Relaxed crystal structures

Sc3Sb2Se (C2/m), relaxed in r2SCAN+rVV10:
{"group": "C2/m", "cell": {"a": 7.014, "b": 12.133, "c": 7.027, "beta": 109.46}, "sites": [["Sc", "4i", 0.2378, 0, 0.2384], ["Sc", "8j", 0.252, 0.3295, 0.2449], ["Se", "4g", 0, 0.1674, 0], ["Sb", "2b", 0, 0.5, 0], ["Sb", "2c", 0, 0, 0.5], ["Sb", "4h", 0, 0.6629, 0.5]]}

Sc5Sb4Se (Immm), relaxed in r2SCAN+rVV10:
{"group": "Immm", "cell": {"a": 4.084, "b": 5.796, "c": 20.453}, "sites": [["Sc", "2a", 0, 0, 0], ["Sc", "4i", 0, 0, 0.2011], ["Sc", "4i", 0, 0, 0.4044], ["Sb", "4j", 0.5, 0, 0.0994], ["Sb", "4j", 0.5, 0, 0.303], ["Se", "2d", 0.5, 0, 0.5]]}
